Relaxed structures: Pm-3m TbMg(100) on P63mc ZnS(10-10) [4H polytype]

10 cells of TbMg(100) on 3 of ZnS(10-10), with [03-1] along [1-210]; the film is strained by +3.7% and −5.0% in the plane and +1.1% along its normal. The learned potential PET-MAD placed the film on the substrate, for up to three pairs of terminations. DFT then relaxed up to 6 Å on each side of the interface, with the rest of the substrate held and the rest of the film rigid, and the same atoms of each slab alone.

The interface (40 Mg, 72 S, 40 Tb and 72 Zn atoms), relaxed in r2SCAN+rVV10:
224
Lattice="11.3877 0 0 0 12.425 0 0 0 48" pbc="T T F"
S 3.791 0.62 7.148
S 7.587 0.62 7.148
S 11.383 0.62 7.148
Zn -0.001 2.664 7.828
Zn 3.795 2.664 7.828
Zn 7.591 2.664 7.828
Zn 1.893 12.233 8.209
Zn 5.689 12.233 8.209
Zn 9.485 12.233 8.209
S 1.896 9.954 8.279
S 5.692 9.954 8.279
S 9.488 9.954 8.279
S 1.896 3.836 8.374
S 5.692 3.836 8.374
S 9.488 3.836 8.374
Zn 1.893 6.008 8.953
Zn 5.689 6.008 8.953
Zn 9.485 6.008 8.953
Zn 3.795 9.543 9.423
Zn 7.59 9.543 9.423
Zn 11.386 9.543 9.423
S 3.792 7.029 9.531
S 7.588 7.029 9.531
S 11.384 7.029 9.531
S 1.897 0.694 10.525
S 5.692 0.694 10.525
S 9.488 0.694 10.525
Zn 1.897 2.979 10.658
Zn 5.693 2.979 10.658
Zn 9.489 2.979 10.658
S -0.001 3.869 11.668
S 3.795 3.869 11.668
S 7.591 3.869 11.668
Zn 0 6.196 11.74
Zn 3.796 6.196 11.74
Zn 7.592 6.196 11.74
S 0 10.081 11.702
S 3.795 10.081 11.702
S 7.591 10.081 11.702
Zn -0.001 12.41 11.677
Zn 3.795 12.41 11.677
Zn 7.591 12.41 11.677
S 1.898 6.989 12.782
S 5.694 6.989 12.782
S 9.49 6.989 12.782
Zn 1.898 9.319 12.782
Zn 5.694 9.319 12.782
Zn 9.49 9.319 12.782
S 0 0.776 13.878
S 3.796 0.776 13.878
S 7.592 0.776 13.878
Zn 0 3.107 13.878
Zn 3.796 3.107 13.878
Zn 7.592 3.107 13.878
S 1.898 3.886 14.974
S 5.694 3.886 14.974
S 9.49 3.886 14.974
Zn 1.898 6.209 14.974
Zn 5.694 6.209 14.974
Zn 9.49 6.209 14.974
S 1.898 10.098 14.974
S 5.694 10.098 14.974
S 9.49 10.098 14.974
Zn 1.898 12.422 14.974
Zn 5.694 12.422 14.974
Zn 9.49 12.422 14.974
S 0 6.989 16.069
S 3.796 6.989 16.069
S 7.592 6.989 16.069
Zn 0 9.319 16.069
Zn 3.796 9.319 16.069
Zn 7.592 9.319 16.069
S 1.898 0.776 17.165
S 5.694 0.776 17.165
S 9.49 0.776 17.165
Zn 1.898 3.107 17.165
Zn 5.694 3.107 17.165
Zn 9.49 3.107 17.165
S 0 3.886 18.261
S 3.796 3.886 18.261
S 7.592 3.886 18.261
Zn 0 6.209 18.261
Zn 3.796 6.209 18.261
Zn 7.592 6.209 18.261
S 0 10.098 18.261
S 3.796 10.098 18.261
S 7.592 10.098 18.261
Zn 0 12.422 18.261
Zn 3.796 12.422 18.261
Zn 7.592 12.422 18.261
S 1.898 6.989 19.357
S 5.694 6.989 19.357
S 9.49 6.989 19.357
Zn 1.898 9.319 19.357
Zn 5.694 9.319 19.357
Zn 9.49 9.319 19.357
S 0 0.776 20.453
S 3.796 0.776 20.453
S 7.592 0.776 20.453
Zn 0 3.107 20.453
Zn 3.796 3.107 20.453
Zn 7.592 3.107 20.453
S 5.709 3.909 21.544
S 9.495 3.907 21.516
Zn 1.914 6.208 21.544
Zn 5.725 6.206 21.501
Zn 9.475 6.227 21.513
Zn 5.685 12.384 21.486
Zn 9.494 0.007 21.59
S 1.897 3.877 21.554
S 1.866 10.105 21.579
S 5.611 10.078 21.572
S 9.434 10.105 21.564
Zn 1.906 0.019 21.664
S 3.848 6.979 22.565
S 7.594 7.012 22.604
S 11.37 7.019 22.55
Zn 7.529 9.371 22.691
Zn 11.341 9.389 22.702
Zn 3.721 9.326 22.767
S 5.684 0.874 23.59
Zn 9.541 3.014 23.609
Zn 1.862 2.958 23.655
Zn 5.791 3.141 23.728
S 9.613 0.737 23.824
S 2.033 0.677 23.948
Zn 3.966 6.037 24.629
Zn 11.242 6.009 24.569
Zn 7.739 6.131 24.672
Zn 7.468 0.306 24.851
S 11.376 3.698 24.928
S 3.797 3.756 24.863
S 7.231 10.023 24.869
S 11.2 10.121 24.876
S 7.744 3.778 24.95
S 3.479 9.544 25.068
Zn 0.191 0.032 25.432
Zn 4.156 0.54 25.377
S 1.903 6.613 25.562
S 9.546 6.987 25.964
Zn 1.414 8.906 26.05
S 5.895 6.396 26.224
Zn 5.278 10.579 26.181
Tb 9.401 1.799 26.665
Zn 8.255 11.421 26.665
Tb 1.691 2.586 26.915
Tb 7.383 8.653 27.244
Tb 3.786 7.794 27.339
Tb 2.746 11.345 27.3
Tb 5.008 3.856 27.36
Tb 8.278 5.037 27.537
Tb 10.654 10.138 27.523
Tb 6.019 0.499 27.688
Tb 0.312 6.326 27.659
Mg 0.322 0.401 29.104
Mg 5.07 10.145 29.149
Mg 10.672 3.684 29.19
Mg 1.526 8.892 29.245
Mg 3.619 1.544 29.311
Mg 2.724 5.06 29.283
Mg 8.327 11.38 29.326
Mg 7.372 2.688 29.358
Mg 6.068 6.4 29.409
Mg 9.476 7.688 29.51
Tb 2.646 11.395 31.044
Tb 3.786 7.683 31.126
Tb 6.011 0.21 31.229
Tb 9.491 1.361 31.207
Tb 5 3.874 31.175
Tb 8.43 5.177 31.188
Tb 0.422 6.416 31.212
Tb 7.193 8.9 31.222
Tb 10.679 10.176 31.215
Tb 1.506 2.693 31.258
Mg 0.392 0.196 33.091
Mg 3.808 1.439 33.091
Mg 7.224 2.681 33.091
Mg 10.64 3.924 33.091
Mg 2.669 5.166 33.091
Mg 6.085 6.409 33.091
Mg 9.502 7.651 33.091
Mg 1.53 8.894 33.091
Mg 4.947 10.136 33.091
Mg 8.363 11.379 33.091
Tb 6.085 0.196 35.006
Tb 9.502 1.439 35.006
Tb 1.53 2.681 35.006
Tb 4.947 3.924 35.006
Tb 8.363 5.166 35.006
Tb 0.392 6.409 35.006
Tb 3.808 7.651 35.006
Tb 7.224 8.894 35.006
Tb 10.64 10.136 35.006
Tb 2.669 11.379 35.006
Mg 0.394 0.196 36.908
Mg 3.81 1.439 36.908
Mg 7.226 2.681 36.908
Mg 10.642 3.924 36.908
Mg 2.671 5.166 36.908
Mg 6.087 6.409 36.908
Mg 9.504 7.651 36.908
Mg 1.532 8.894 36.908
Mg 4.949 10.136 36.908
Mg 8.365 11.379 36.908
Tb 6.084 0.194 38.843
Tb 9.501 1.437 38.843
Tb 1.529 2.679 38.843
Tb 4.945 3.922 38.843
Tb 8.362 5.164 38.843
Tb 0.39 6.407 38.843
Tb 3.807 7.649 38.843
Tb 7.223 8.892 38.843
Tb 10.639 10.134 38.843
Tb 2.668 11.377 38.843
Mg 0.392 0.193 40.815
Mg 3.808 1.436 40.815
Mg 7.224 2.679 40.815
Mg 10.64 3.921 40.815
Mg 2.669 5.163 40.815
Mg 6.085 6.406 40.815
Mg 9.502 7.649 40.815
Mg 1.53 8.891 40.815
Mg 4.947 10.133 40.815
Mg 8.363 11.376 40.815

The strained slab of Pm-3m TbMg(100) alone (40 Mg and 40 Tb atoms), relaxed in r2SCAN+rVV10:
80
Lattice="11.3877 0 0 0 12.425 0 0 0 26.88" pbc="T T F"
Tb 6.09 0.214 6.796
Tb 9.507 1.457 6.796
Tb 1.535 2.699 6.796
Tb 4.951 3.942 6.796
Tb 8.368 5.184 6.796
Tb 0.396 6.427 6.796
Tb 3.813 7.669 6.796
Tb 7.229 8.912 6.796
Tb 10.645 10.154 6.796
Tb 2.674 11.397 6.796
Mg 0.396 0.215 8.626
Mg 3.813 1.457 8.626
Mg 7.229 2.7 8.626
Mg 10.645 3.942 8.626
Mg 2.674 5.185 8.626
Mg 6.09 6.427 8.626
Mg 9.507 7.67 8.626
Mg 1.535 8.912 8.626
Mg 4.952 10.155 8.626
Mg 8.368 11.397 8.626
Tb 6.09 0.215 10.509
Tb 9.507 1.457 10.509
Tb 1.535 2.7 10.509
Tb 4.952 3.942 10.509
Tb 8.368 5.185 10.509
Tb 0.397 6.427 10.509
Tb 3.813 7.67 10.509
Tb 7.229 8.912 10.509
Tb 10.646 10.155 10.509
Tb 2.674 11.397 10.509
Mg 0.397 0.215 12.43
Mg 3.813 1.457 12.43
Mg 7.229 2.7 12.43
Mg 10.646 3.942 12.43
Mg 2.674 5.185 12.43
Mg 6.091 6.427 12.43
Mg 9.507 7.67 12.43
Mg 1.536 8.912 12.43
Mg 4.952 10.155 12.43
Mg 8.368 11.397 12.43
Tb 6.091 0.215 14.346
Tb 9.507 1.457 14.346
Tb 1.536 2.7 14.346
Tb 4.952 3.942 14.346
Tb 8.368 5.185 14.346
Tb 0.397 6.427 14.346
Tb 3.813 7.67 14.346
Tb 7.229 8.912 14.346
Tb 10.646 10.155 14.346
Tb 2.674 11.397 14.346
Mg 0.399 0.215 16.247
Mg 3.815 1.457 16.247
Mg 7.231 2.7 16.247
Mg 10.648 3.942 16.247
Mg 2.676 5.185 16.247
Mg 6.093 6.427 16.247
Mg 9.509 7.67 16.247
Mg 1.538 8.912 16.247
Mg 4.954 10.155 16.247
Mg 8.37 11.397 16.247
Tb 6.09 0.212 18.183
Tb 9.506 1.455 18.183
Tb 1.534 2.697 18.183
Tb 4.951 3.94 18.183
Tb 8.367 5.182 18.183
Tb 0.396 6.425 18.183
Tb 3.812 7.667 18.183
Tb 7.228 8.91 18.183
Tb 10.645 10.152 18.183
Tb 2.673 11.395 18.183
Mg 0.397 0.212 20.155
Mg 3.813 1.454 20.155
Mg 7.229 2.697 20.155
Mg 10.646 3.939 20.155
Mg 2.674 5.182 20.155
Mg 6.091 6.424 20.155
Mg 9.507 7.667 20.155
Mg 1.536 8.909 20.155
Mg 4.952 10.152 20.155
Mg 8.368 11.394 20.155
